Relaxed point defects in CaGeO3 (Pnma)

Each is one defect in a periodic cell, named by the atoms that it adds and removes. Nearby atoms may have rearranged, and its site needn't be the most stable one. Unless it was free, the lattice is the bulk crystal's, which may come from another functional.

One interstitial P atom (Ca16Ge16O48P, charge +1), loosely relaxed in r2SCAN:
81
Lattice="0 0 10.5217 -5.2855 -7.4486 5.2608 5.2855 -7.4486 5.2608" pbc="T T T"
Ca -0.224 -1.831 2.655
O 1.184 -3.363 3.722
O -1.498 -3.382 4.169
O -0.026 -5.53 4.852
Ca 2.827 -5.585 5.301
Ca -2.423 -5.416 5.291
Ge 0.022 -3.681 5.252
O 0.09 -1.845 5.664
O -3.807 -7.108 6.154
O 1.544 -7.208 6.339
O 1.525 -3.985 6.359
O -0.992 -7.142 6.647
O 4.2 -7.193 6.783
O -1.1 -3.912 6.755
O -2.476 -9.476 7.166
Ge -2.561 -7.726 7.222
O 2.686 -9.257 7.56
Ca -0.065 -9.354 7.853
Ge 2.642 -7.425 7.893
Ca 0.162 -5.552 7.872
Ge 2.627 -3.764 7.862
Ca -0.216 -1.879 7.93
Ge 2.647 -11.073 7.978
O -2.677 -5.459 7.965
O 2.572 -5.594 8.205
O 1.12 -7.672 9.017
O 1.089 -3.536 8.977
O 1.166 -10.864 9.077
O -4.162 -7.771 9.168
P -2.713 -6.887 9.161
O -1.472 -10.853 9.305
O 3.782 -7.685 9.414
O -1.532 -3.427 9.445
O -1.396 -7.964 9.456
O -0.117 -12.999 10.157
O -0.194 -5.604 10.186
Ge -0.006 -11.13 10.513
Ca 2.443 -9.261 10.518
Ca 2.864 -5.603 10.509
Ge -0.012 -3.724 10.524
Ca -2.794 -9.456 10.606
Ge 0.016 -7.451 10.583
Ge 5.256 -7.436 10.61
O 0.114 -1.852 10.854
O 0.098 -9.298 10.958
Ca -2.429 -5.337 11.054
O 1.473 -11.366 11.646
O 1.531 -7.143 11.637
O 1.483 -4.088 11.608
O -3.785 -7.155 11.711
O -1.18 -11.396 11.975
O -1.134 -7.19 12.086
O 4.142 -7.152 12.061
O -1.087 -3.847 12.117
O 2.706 -9.27 12.803
O -2.615 -9.325 12.895
Ca 0.176 -12.949 13.058
Ge 2.632 -7.42 13.149
Ca 0.207 -5.555 13.099
Ge 2.657 -3.774 13.09
Ge 2.636 -11.091 13.166
Ca -0.215 -9.329 13.218
Ge -2.662 -7.427 13.177
O 2.562 -5.583 13.546
O -2.688 -5.513 13.483
O -4.228 -7.684 14.204
O 1.104 -7.7 14.214
O 1.131 -10.893 14.299
O -1.509 -11 14.604
O -1.564 -7.656 14.678
O 3.715 -7.711 14.672
O 0.012 -13.038 15.407
Ca -2.905 -9.419 15.431
Ge 0.043 -7.42 15.689
Ge 5.225 -7.444 15.71
Ge -0.015 -11.18 15.772
Ca 2.408 -9.294 15.765
O 0.006 -9.302 16.049
O 1.43 -11.258 17.025
O -1.146 -11.566 17.229
Ca 0.189 -13.006 18.41

One interstitial P atom (Ca16Ge16O48P, charge +3), loosely relaxed in r2SCAN:
81
Lattice="0 0 10.5217 -5.2855 -7.4486 5.2608 5.2855 -7.4486 5.2608" pbc="T T T"
Ca -0.226 -1.828 2.647
O 1.21 -3.333 3.719
O -1.478 -3.379 4.152
O -0.019 -5.511 4.821
Ca -2.451 -5.353 5.171
Ge 0.018 -3.694 5.239
Ca 2.791 -5.595 5.282
O 0.069 -1.867 5.678
O -3.856 -6.941 6.168
O 1.558 -7.208 6.343
O 1.476 -3.999 6.38
O -0.939 -7.063 6.668
O 4.205 -7.216 6.776
O -1.207 -4.048 6.811
Ge -2.505 -7.782 6.886
O -2.403 -9.5 7.064
O 2.645 -9.262 7.595
Ca 0.01 -9.399 7.841
Ge 2.629 -3.772 7.842
Ge 2.664 -11.094 7.945
Ge 2.645 -7.426 7.879
Ca 0.229 -5.551 7.903
Ca -0.221 -1.876 7.948
O 2.621 -5.602 8.202
O -2.839 -5.585 8.719
P -2.793 -7.092 8.827
O 1.041 -7.65 9.021
O 1.088 -3.568 8.961
O 1.224 -10.911 9.132
O -1.443 -10.756 9.244
O -4.149 -7.741 9.156
O 3.795 -7.686 9.409
O -1.521 -3.411 9.424
O -1.678 -7.648 9.699
O -0.176 -12.982 10.108
O -0.173 -5.586 10.221
Ge -0.024 -11.149 10.493
Ca 2.453 -9.247 10.485
Ca 2.884 -5.594 10.522
Ge -0.003 -3.704 10.529
Ca -2.791 -9.479 10.646
Ge 0.065 -7.408 10.635
Ge 5.243 -7.447 10.646
O 0.167 -1.829 10.846
O 0.048 -9.279 10.888
Ca -2.391 -5.404 10.976
O -3.719 -7.2 11.641
O 1.581 -7.147 11.632
O 1.502 -4.062 11.602
O 1.445 -11.478 11.767
O -1.228 -11.375 11.906
O 4.168 -7.165 12.092
O -1.099 -3.838 12.081
O -1.062 -7.209 12.163
O 2.694 -9.26 12.768
O -2.596 -9.329 12.928
Ca 0.028 -12.917 13.12
Ca 0.232 -5.519 13.087
Ge 2.673 -3.775 13.089
Ge 2.622 -11.045 13.181
Ca -0.19 -9.323 13.195
Ge -2.646 -7.431 13.186
Ge 2.643 -7.414 13.161
O -2.665 -5.525 13.422
O 2.577 -5.573 13.537
O -4.225 -7.662 14.19
O 1.1 -7.688 14.207
O 1.15 -10.855 14.311
O -1.448 -11.05 14.551
O 3.711 -7.729 14.671
O -1.623 -7.634 14.783
Ca -2.899 -9.527 15.343
O 0.022 -13.06 15.447
Ge 0.066 -7.398 15.684
Ge 5.218 -7.421 15.692
Ge 0.007 -11.178 15.783
Ca 2.42 -9.291 15.784
O 0.014 -9.29 16.055
O 1.466 -11.288 17.009
O -1.127 -11.565 17.224
Ca 0.215 -13.014 18.38

One interstitial P atom (Ca16Ge16O48P, charge +5), loosely relaxed in r2SCAN:
81
Lattice="0 0 10.5217 -5.2855 -7.4486 5.2608 5.2855 -7.4486 5.2608" pbc="T T T"
Ca -0.177 -1.766 2.59
O 1.096 -3.344 3.695
O -1.479 -3.226 4.621
O -0.167 -5.743 4.656
Ge 0.494 -4.211 5.071
Ge -5.259 -7.423 5.303
Ca -2.58 -5.712 5.26
Ca 3.025 -5.673 5.332
O 0.075 -1.896 5.919
P -1.179 -2.753 6.059
O 1.497 -7.142 6.333
O 1.685 -4.108 6.324
O -3.853 -7.219 6.516
O 4.118 -7.261 6.743
O -1.18 -7.147 6.714
O -0.897 -4.089 6.739
O -2.598 -9.305 7.565
O 2.645 -9.297 7.659
Ca -0.26 -9.302 7.94
Ge -2.659 -7.469 7.915
Ge 2.616 -7.402 7.866
Ca 0.184 -5.66 7.969
O 2.658 -5.586 8.226
Ca 0.039 -1.699 8.249
O -2.732 -5.627 8.308
O 1.126 -10.93 9.009
O 1.031 -7.575 8.951
O 1.107 -3.583 8.987
O -4.166 -7.769 9.157
O -1.547 -3.373 9.284
O -1.535 -10.96 9.408
O -1.533 -7.685 9.38
O 3.776 -7.714 9.427
Ca 2.08 -9.106 10.133
O 0.013 -13.019 10.245
O -0.179 -5.551 10.273
Ge -0.024 -11.164 10.548
Ca -2.771 -9.272 10.514
Ge -0.084 -7.416 10.515
Ca 2.79 -5.534 10.526
Ge -0.015 -3.706 10.51
Ca -2.54 -5.648 10.594
O 0.067 -1.844 10.743
O -0.047 -9.3 10.826
O 1.49 -7.217 11.615
O 1.475 -3.954 11.643
O 1.567 -11.453 11.681
O -3.866 -7.148 11.754
O -1.209 -7.247 11.991
O 4.097 -7.054 12.032
O -1.092 -11.392 12.071
O -1.168 -3.818 12.061
O 3.089 -9.516 12.246
O -2.736 -9.324 12.834
Ca 0.095 -5.591 12.887
Ca 0.104 -13.079 13.109
Ge -2.605 -11.172 13.199
Ca -0.271 -9.292 13.15
Ge -2.636 -7.434 13.169
Ge 2.62 -7.247 13.151
Ge 2.476 -11.307 13.293
O -2.595 -5.489 13.484
O 2.405 -5.503 13.6
O 1.235 -7.876 14.205
O 1.077 -10.794 14.268
O -4.02 -7.532 14.423
O -1.47 -7.785 14.605
O 3.812 -7.661 14.581
O -1.539 -10.875 14.681
O -0.061 -12.965 15.38
Ge -0.033 -14.743 15.805
Ge -0.053 -11.136 15.777
Ca -2.788 -9.302 15.798
Ca 2.489 -9.25 15.779
Ge -0.006 -7.535 15.768
O 0.062 -9.318 16.194
O 1.466 -11.44 16.827
O -1.157 -11.445 17.29
Ge 2.502 -11.156 18.26
Ca 0.178 -12.996 18.434
Ge -2.633 -11.154 18.385

One interstitial P atom (Ca16Ge16O48P, atomic moments summing to 0.7 μB), loosely relaxed in r2SCAN:
81
Lattice="0 0 10.5217 -5.2855 -7.4486 5.2608 5.2855 -7.4486 5.2608" pbc="T T T"
Ca -0.239 -1.91 2.649
O 1.142 -3.463 3.732
O -1.529 -3.462 4.127
O -0.024 -5.587 4.873
Ge 0.016 -3.714 5.236
Ca -2.42 -5.587 5.253
Ca 2.854 -5.587 5.279
O 0.046 -1.855 5.604
O -3.785 -7.167 6.331
O 1.552 -7.183 6.356
O 1.551 -3.99 6.358
O -1.076 -7.217 6.704
O 4.163 -7.208 6.738
O -1.078 -3.959 6.701
O -2.548 -9.396 7.421
O 2.664 -9.302 7.526
Ge -2.704 -7.668 7.806
Ca 0.331 -5.587 7.778
Ge 2.618 -11.129 7.92
Ca -0.157 -9.311 7.891
Ge 2.665 -7.455 7.864
Ca -0.157 -1.864 7.893
O 2.657 -5.587 8.198
P -2.362 -5.585 8.386
O 1.12 -10.904 8.998
O -4.191 -7.894 8.976
O 1.15 -7.67 8.991
O 1.151 -3.504 8.993
O -1.513 -10.895 9.376
O -1.465 -7.871 9.412
O 3.782 -7.729 9.354
O -1.464 -3.303 9.412
O -3.434 -5.587 9.463
O -0.08 -13.035 10.125
O -0.087 -5.587 10.168
Ca 2.461 -9.273 10.413
Ge -0.003 -11.167 10.494
Ca -2.862 -9.328 10.485
Ge -0.004 -7.482 10.497
Ge -5.275 -7.437 10.488
Ca 2.756 -5.586 10.521
Ge -0.003 -3.69 10.497
Ge -0.002 -0.005 10.496
O 0.139 -9.324 10.892
O 0.14 -1.848 10.892
Ca -2.242 -5.586 11.127
O 1.498 -11.453 11.591
O 1.498 -7.156 11.635
O 1.497 -4.017 11.637
O -3.789 -7.201 11.66
O -1.125 -11.413 11.996
O 4.154 -7.185 12.011
O -1.084 -7.262 12.092
O -1.084 -3.911 12.091
O 2.738 -9.226 12.682
O -2.623 -9.32 12.788
Ca 0.049 -13.034 13.138
Ge -2.621 -11.167 13.125
Ge 2.578 -10.953 13.065
Ge 2.66 -7.415 13.128
Ca 0.252 -5.586 13.122
Ge 2.66 -3.758 13.127
Ca -0.241 -9.263 13.17
Ge -2.668 -7.492 13.181
O -2.687 -5.587 13.47
O 2.602 -5.586 13.517
O 1.094 -10.728 14.237
O -4.166 -7.718 14.258
O 1.141 -7.711 14.251
O -1.503 -10.893 14.612
O 3.771 -7.726 14.64
O -1.53 -7.712 14.651
O -0.305 -13.035 15.441
Ge 0.01 -11.184 15.748
Ca -2.823 -9.348 15.674
Ca 2.424 -9.294 15.746
Ge 0.017 -7.46 15.757
O 0.047 -9.319 16.125
O 1.496 -11.421 16.923
O -1.133 -11.436 17.269
Ca 0.168 -13.034 18.34

One interstitial P atom (Ca16Ge16O48P, charge +2, atomic moments summing to 0.7 μB), loosely relaxed in r2SCAN:
81
Lattice="0 0 10.5217 -5.2855 -7.4486 5.2608 5.2855 -7.4486 5.2608" pbc="T T T"
Ca -0.22 -1.834 2.651
O 1.2 -3.344 3.728
O -1.481 -3.391 4.155
O -0.018 -5.518 4.825
Ca -2.435 -5.408 5.195
Ca 2.803 -5.596 5.289
Ge 0.014 -3.694 5.255
O 0.07 -1.868 5.683
O -3.831 -7.009 6.167
O 1.532 -7.201 6.355
O 1.498 -4.001 6.376
O -1.023 -7.065 6.632
O 4.196 -7.208 6.775
O -1.167 -4.009 6.785
O -2.445 -9.502 7.103
Ge -2.563 -7.765 7.107
O 2.675 -9.26 7.582
Ca -0.032 -9.378 7.872
Ge 2.645 -7.427 7.889
Ca 0.204 -5.567 7.879
Ge 2.628 -3.766 7.857
Ca -0.222 -1.876 7.948
Ge 2.657 -11.088 7.955
O 2.608 -5.597 8.208
O -2.725 -5.482 8.462
O 1.1 -7.66 9.023
P -2.742 -6.993 9.047
O 1.093 -3.552 8.971
O 1.207 -10.899 9.118
O -4.163 -7.754 9.166
O -1.45 -10.815 9.273
O 3.794 -7.676 9.412
O -1.515 -3.376 9.435
O -1.443 -7.876 9.483
O -0.15 -12.994 10.13
O -0.209 -5.593 10.186
Ge -0.004 -11.152 10.515
Ca 2.465 -9.255 10.497
Ca 2.876 -5.598 10.522
Ge -0.002 -3.711 10.525
Ca -2.787 -9.482 10.623
Ge 0.042 -7.43 10.601
Ge 5.248 -7.449 10.631
O 0.107 -9.306 10.924
Ca -2.461 -5.312 10.933
O 0.161 -1.835 10.855
O 1.55 -7.141 11.637
O 1.482 -4.089 11.612
O 1.465 -11.477 11.738
O -3.743 -7.183 11.658
O -1.204 -11.388 11.941
O -1.11 -7.205 12.084
O 4.156 -7.154 12.077
O -1.103 -3.845 12.085
O 2.699 -9.266 12.775
O -2.608 -9.33 12.905
Ca 0.087 -12.944 13.1
Ca 0.2 -5.545 13.08
Ge 2.656 -3.78 13.094
Ge 2.631 -11.072 13.182
Ca -0.206 -9.315 13.204
Ge -2.65 -7.423 13.157
Ge 2.633 -7.42 13.156
O -2.678 -5.519 13.423
O 2.56 -5.582 13.543
O -4.22 -7.664 14.192
O 1.106 -7.701 14.223
O 1.142 -10.846 14.323
O -1.479 -11.022 14.582
O 3.716 -7.721 14.67
O -1.576 -7.637 14.686
O 0.052 -13.041 15.438
Ca -2.891 -9.443 15.372
Ge 0.038 -7.401 15.691
Ge 5.227 -7.432 15.701
Ge -0.016 -11.161 15.783
Ca 2.403 -9.273 15.78
O -0.017 -9.278 16.073
O 1.433 -11.249 17.028
O -1.146 -11.568 17.227
Ca 0.199 -13.007 18.396

One interstitial P atom (Ca16Ge16O48P, charge +4, atomic moments summing to 0.8 μB), loosely relaxed in r2SCAN:
81
Lattice="0 0 10.5217 -5.2855 -7.4486 5.2608 5.2855 -7.4486 5.2608" pbc="T T T"
Ca -0.19 -1.775 2.602
O 1.143 -3.352 3.646
O -1.688 -3.215 4.563
O -0.091 -5.756 4.66
Ge 0.548 -4.182 5.063
Ge -5.253 -7.424 5.299
Ca -2.554 -5.692 5.273
Ca 3.024 -5.688 5.327
O 0.03 -1.846 5.87
P -1.132 -2.887 5.964
O 1.509 -7.151 6.347
O 1.685 -4.164 6.39
O -3.836 -7.207 6.493
O 4.131 -7.252 6.75
O -1.165 -7.141 6.721
O -1.155 -4.19 6.837
O -2.569 -9.288 7.546
O 2.635 -9.283 7.645
Ca -0.247 -9.279 7.932
Ge -2.664 -7.452 7.914
Ge 2.626 -7.404 7.882
Ca 0.212 -5.645 7.95
Ca -0.008 -1.711 8.213
O -2.797 -5.629 8.327
O 2.67 -5.591 8.261
O 1.078 -10.908 8.991
O 1.026 -7.569 8.961
O 1.109 -3.563 8.981
O -4.171 -7.784 9.144
O -1.542 -3.39 9.35
O -1.548 -10.957 9.42
O -1.543 -7.668 9.385
O 3.767 -7.713 9.428
O -0.006 -13.03 10.214
Ca 2.061 -9.073 10.215
O -0.17 -5.545 10.269
Ge -0.025 -11.166 10.547
Ca -2.767 -9.258 10.511
Ge -0.094 -7.403 10.516
Ca 2.811 -5.535 10.542
Ge -0.02 -3.695 10.511
Ca -2.538 -5.613 10.59
O -0.083 -9.285 10.835
O 0.078 -1.837 10.768
O 1.487 -7.206 11.624
O 1.492 -3.952 11.621
O 1.497 -11.462 11.671
O -3.85 -7.148 11.743
O -1.203 -7.219 12.003
O 4.098 -7.041 12.034
O -1.097 -11.396 12.07
O -1.157 -3.817 12.101
O 3.143 -9.57 12.219
O -2.72 -9.322 12.825
Ca 0.12 -5.578 12.896
Ca 0.121 -13.059 13.112
Ge 2.63 -7.26 13.15
Ge 2.538 -11.291 13.238
Ge -2.596 -11.176 13.2
Ca -0.262 -9.3 13.157
Ge -2.637 -7.431 13.17
O -2.618 -5.488 13.506
O 2.44 -5.507 13.583
O 1.247 -7.887 14.2
O 1.122 -10.797 14.258
O -4.037 -7.56 14.401
O -1.471 -7.776 14.612
O 3.808 -7.683 14.586
O -1.516 -10.872 14.678
O -0.048 -12.974 15.393
Ge -0.035 -14.772 15.808
Ge -0.021 -11.138 15.768
Ca -2.793 -9.302 15.786
Ca 2.487 -9.263 15.783
Ge 0.004 -7.527 15.77
O 0.071 -9.315 16.181
O 1.482 -11.424 16.849
O -1.138 -11.435 17.282
Ge 2.511 -11.139 18.311
Ca 0.192 -12.986 18.42
Ge -2.612 -11.144 18.371

One interstitial N atom (Ca16Ge16NO48, charge -1), loosely relaxed in r2SCAN:
81
Lattice="0 0 10.5217 -5.2855 -7.4486 5.2608 5.2855 -7.4486 5.2608" pbc="T T T"
Ca -0.217 -1.9 2.65
O 1.146 -3.478 3.739
O -1.518 -3.466 4.12
O -0.047 -5.586 4.86
Ge 0.01 -3.727 5.249
Ca -2.445 -5.586 5.285
Ca 2.824 -5.586 5.269
O 0.053 -1.872 5.609
O -3.787 -7.163 6.349
O 1.521 -7.175 6.373
O 1.518 -3.999 6.375
O -1.11 -7.176 6.731
O 4.139 -7.192 6.737
O -1.112 -3.996 6.727
O -2.539 -9.294 7.51
O 2.683 -9.313 7.501
Ge 2.633 -11.157 7.884
Ca -0.171 -9.31 7.9
Ge -2.64 -7.452 7.886
Ge 2.646 -7.45 7.872
Ca 0.145 -5.585 7.892
Ge -2.64 -3.719 7.886
Ca -0.171 -1.865 7.899
O 2.586 -5.586 8.235
N -2.537 -5.586 8.294
O 1.13 -10.915 8.988
O -4.168 -7.893 8.984
O 1.147 -7.716 9.006
O 1.15 -3.456 9.009
O -3.557 -5.585 9.275
O -1.508 -10.891 9.39
O -1.467 -7.779 9.416
O 3.774 -7.748 9.363
O -1.465 -3.392 9.413
O -0.091 -13.035 10.112
O 0.051 -5.586 10.22
Ge 0.008 -11.18 10.503
Ca -2.858 -9.316 10.458
Ca 2.486 -9.324 10.485
Ge 0.026 -7.493 10.512
Ge -5.262 -7.431 10.471
Ca 2.741 -5.586 10.545
Ge 0.026 -3.679 10.512
Ca -2.215 -5.586 10.821
O 0.115 -9.331 10.885
O 0.116 -1.841 10.885
O 1.497 -11.459 11.612
O -3.758 -7.175 11.618
O 1.539 -7.225 11.641
O 1.538 -3.949 11.645
O -1.149 -11.43 11.995
O 4.183 -7.242 12.03
O -1.073 -7.225 12.064
O -1.074 -3.947 12.062
O -2.603 -9.308 12.76
O 2.747 -9.327 12.77
Ca 0.105 -13.033 13.095
Ge -2.641 -11.171 13.133
Ge -2.653 -7.465 13.145
Ge 2.676 -7.466 13.136
Ca 0.257 -5.587 13.107
Ca -0.218 -9.272 13.171
O -2.679 -5.587 13.463
O 2.619 -5.587 13.472
O 1.119 -10.726 14.246
O -4.158 -7.707 14.246
O 1.145 -7.694 14.258
O -1.509 -10.872 14.62
O -1.519 -7.706 14.645
O 3.776 -7.729 14.654
O -0.326 -13.034 15.478
Ge 0.024 -11.19 15.731
Ca -2.799 -9.297 15.747
Ca 2.428 -9.305 15.72
Ge -5.278 -7.441 15.764
Ge 0.01 -7.446 15.772
O 0.052 -9.301 16.132
O 1.526 -11.446 16.881
O -1.105 -11.38 17.286
Ca 0.185 -13.034 18.309
Ge -2.609 -11.156 18.397

One interstitial N atom (Ca16Ge16NO48, charge +1), loosely relaxed in r2SCAN:
81
Lattice="0 0 10.5217 -5.2855 -7.4486 5.2608 5.2855 -7.4486 5.2608" pbc="T T T"
Ca -0.194 -1.854 2.651
O 1.131 -3.444 3.769
O -1.513 -3.47 4.137
O -0.023 -5.566 4.904
Ge -0.007 -7.435 5.273
Ca -2.355 -5.503 5.254
Ca 2.714 -5.521 5.258
Ge -0.005 -3.703 5.258
O 0.043 -1.859 5.613
O -3.386 -7.511 6.433
O 1.519 -7.179 6.379
N -4.406 -6.776 6.38
O 1.475 -3.951 6.415
O 4.062 -7.177 6.706
O -1.045 -7.139 6.848
O -1.159 -3.996 6.756
O -2.52 -9.292 7.569
O 2.687 -9.294 7.565
Ge 2.635 -11.152 7.901
Ge -2.636 -11.144 7.906
Ca -0.141 -9.323 7.932
Ge 2.614 -7.431 7.903
Ca 0.218 -5.529 7.889
Ge 2.628 -3.708 7.886
Ca -0.239 -1.902 7.896
Ge -2.486 -7.442 8.089
O -2.734 -5.608 8.283
O 2.599 -5.567 8.267
O 1.142 -10.904 9.028
O -4.131 -7.717 9.01
O 1.122 -7.682 9.029
O 1.124 -3.456 9.022
O -1.528 -10.821 9.389
O 3.806 -7.678 9.367
O -1.531 -3.46 9.377
O -1.484 -7.733 9.537
O -0.274 -12.979 9.948
O -0.075 -5.57 10.197
Ge -0.031 -11.18 10.494
Ca -2.846 -9.331 10.548
Ca 2.458 -9.298 10.452
Ge -5.274 -7.456 10.526
Ge -0.023 -3.691 10.519
Ge 0.026 -7.444 10.574
Ca 2.829 -5.554 10.594
Ca -2.446 -5.548 10.61
O 0.031 -1.81 10.84
O 0.111 -9.315 10.905
O 1.462 -11.532 11.637
O -3.742 -7.207 11.631
O 1.524 -7.153 11.625
O 1.5 -3.916 11.651
O -1.186 -11.416 11.981
O 4.144 -7.224 12.032
O -1.141 -3.942 12.029
O -1.1 -7.185 12.091
O 2.624 -9.34 12.746
O -2.566 -9.301 12.847
Ge 2.601 -11.194 13.138
Ge 2.584 -7.456 13.105
Ca 0.189 -5.542 13.111
Ca -0.187 -9.307 13.189
Ge -2.644 -7.439 13.17
Ca -0.02 -12.894 13.293
O -2.708 -5.571 13.494
O 2.56 -5.572 13.47
O -4.201 -7.699 14.235
O 1.113 -10.918 14.288
O 1.077 -7.69 14.255
O -1.48 -10.963 14.629
O 3.634 -7.801 14.582
O -1.576 -7.666 14.735
O -0.048 -13.03 15.545
Ge 5.073 -7.422 15.544
Ca -2.816 -9.415 15.705
Ge 0 -11.145 15.805
Ca 2.42 -9.338 15.772
O 0.039 -9.293 16.136
O 1.516 -11.387 16.914
O -1.144 -11.4 17.278
Ca 0.211 -13.017 18.249

One interstitial N atom (Ca16Ge16NO48, charge +3), loosely relaxed in r2SCAN:
81
Lattice="0 0 10.5217 -5.2855 -7.4486 5.2608 5.2855 -7.4486 5.2608" pbc="T T T"
Ca -0.17 -1.858 2.71
O 1.143 -3.46 3.745
O -1.522 -3.505 4.14
O 0.073 -5.586 4.89
Ca -2.189 -5.585 5.129
Ge 0.019 -3.722 5.246
Ca 2.745 -5.586 5.297
Ge 0.01 -0.02 5.3
O 0.012 -1.878 5.548
O -3.785 -6.818 6.227
O 1.503 -7.232 6.385
O 1.502 -3.941 6.388
O 4.176 -7.226 6.698
O -1.151 -7.143 6.758
O -1.152 -4.029 6.755
O -2.675 -9.196 7.475
O 2.733 -9.305 7.58
Ge 2.641 -11.164 7.895
Ca -0.186 -9.25 7.855
Ge 2.627 -7.468 7.868
Ca 0.212 -5.586 7.866
Ge 2.627 -3.704 7.868
Ca -0.186 -1.924 7.856
Ge -2.578 -7.397 7.998
Ge -2.578 -3.777 7.997
O 2.598 -5.586 8.174
O -2.683 -5.587 8.347
O 1.079 -10.878 9.01
O 1.148 -7.691 9.024
O -4.158 -7.641 9.012
O 1.15 -3.482 9.028
O -1.567 -10.855 9.371
O -1.47 -7.777 9.433
O 3.818 -7.585 9.36
O -1.468 -3.395 9.43
O -0.071 -5.586 10.168
O 0.077 -13.033 10.309
Ge -0.109 -10.963 10.428
Ca 2.547 -9.22 10.433
Ge -0.11 -0.209 10.428
Ca -2.879 -9.29 10.515
Ge 0.015 -7.424 10.54
Ge 0.015 -3.748 10.541
Ca 2.79 -5.585 10.566
Ca -2.455 -5.587 10.665
O 0.185 -9.274 10.952
O 0.185 -1.897 10.952
N 0.738 -13.034 11.548
O 1.501 -11.801 11.49
O 1.524 -7.16 11.647
O 1.522 -4.012 11.65
O -3.762 -7.275 11.656
O -1.111 -11.393 11.957
O -1.121 -7.189 12.043
O -1.123 -3.984 12.04
O 4.146 -7.316 12.052
O 2.61 -9.426 12.737
O -2.553 -9.315 12.842
Ge 2.617 -7.48 13.125
Ca 0.238 -5.586 13.084
Ge 2.617 -3.692 13.125
Ca -0.17 -9.315 13.231
Ge -2.643 -7.457 13.156
O -2.781 -5.586 13.449
Ca -0.27 -13.034 13.522
O 2.69 -5.586 13.494
O 1.128 -10.979 14.275
O -4.209 -7.742 14.269
O 1.14 -7.711 14.264
O -1.465 -11.035 14.618
O 3.715 -7.764 14.636
O -1.524 -7.667 14.666
O -0.054 -13.034 15.734
Ca -2.738 -9.401 15.694
Ge 0.011 -11.151 15.822
Ca 2.407 -9.331 15.775
Ge 0.019 -7.449 15.768
O 0.013 -9.293 16.069
O 1.522 -11.347 16.918
O -1.143 -11.305 17.308
Ca 0.14 -13.034 18.29

One interstitial N atom (Ca16Ge16NO48, charge +5), loosely relaxed in r2SCAN:
81
Lattice="0 0 10.5217 -5.2855 -7.4486 5.2608 5.2855 -7.4486 5.2608" pbc="T T T"
Ge -0.012 -0.028 0.035
Ca -0.298 -1.928 2.604
O 1.201 -3.365 3.674
O -1.489 -3.551 4.157
O -0.104 -5.586 4.89
Ca -2.739 -5.587 5.006
Ge 0.147 -3.731 5.079
Ca 2.896 -5.586 5.313
O -0.061 -2.001 5.715
O 1.483 -7.149 6.38
O 1.482 -4.022 6.384
O -3.73 -7.231 6.53
O 4.137 -7.311 6.775
O -1.352 -6.687 7.034
O -1.352 -4.487 7.032
O -2.429 -9.431 7.398
N -1.812 -5.587 7.453
O 2.623 -9.31 7.671
Ge 2.668 -7.468 7.929
Ca 0.58 -5.587 7.931
Ca -0.079 -9.435 8.001
Ge -2.885 -7.868 8.044
Ca -0.077 -1.738 8.001
O 2.786 -5.586 8.202
O -2.753 -5.585 8.273
O 1.09 -7.629 8.976
O 1.094 -3.545 8.978
O 1.208 -11.051 9.121
O -4.29 -7.897 9.091
O -1.609 -7.766 9.345
O -1.604 -3.404 9.339
O -1.478 -10.969 9.381
O 3.76 -7.683 9.434
O -0.242 -5.587 10.094
O 0.015 -13.035 10.352
Ca 2.468 -9.304 10.409
Ge -0.004 -7.423 10.502
Ge -0.005 -3.75 10.5
Ge -0.011 -11.144 10.556
Ca -2.765 -9.382 10.633
Ge 5.242 -7.472 10.577
Ca 2.894 -5.586 10.552
Ca -2.557 -5.586 10.718
O 0.084 -9.29 10.81
O 0.085 -1.882 10.809
O 1.487 -7.125 11.612
O 1.485 -4.046 11.615
O -3.815 -7.326 11.671
O 1.554 -11.392 11.793
O -1.15 -11.311 12.032
O -1.163 -7.257 11.988
O 4.161 -7.09 12.025
O -1.165 -3.915 11.983
O 2.856 -9.19 12.657
O -2.661 -9.31 12.933
Ca 0.15 -5.585 13.023
Ca 0.012 -13.034 13.103
Ca -0.296 -9.245 13.126
Ge -2.646 -7.447 13.141
Ge 2.665 -7.379 13.107
Ge 2.665 -3.794 13.107
Ge -2.616 -11.152 13.19
Ge 2.4 -10.753 13.304
O -2.699 -5.586 13.291
O 2.516 -5.586 13.554
O 1.2 -7.807 14.194
O 1 -10.72 14.356
O -4.079 -7.569 14.38
O 3.806 -7.653 14.644
O -1.523 -10.937 14.693
O -1.49 -7.619 14.682
O 0.121 -13.035 15.405
Ge 0.147 -7.442 15.6
Ca -2.816 -9.317 15.67
Ge -0.044 -11.149 15.838
Ca 2.52 -9.241 15.893
O -0.06 -9.172 16.239
O 1.469 -11.296 16.935
O -1.126 -11.531 17.285
Ge 2.639 -11.173 18.401
Ca 0.145 -13.035 18.469
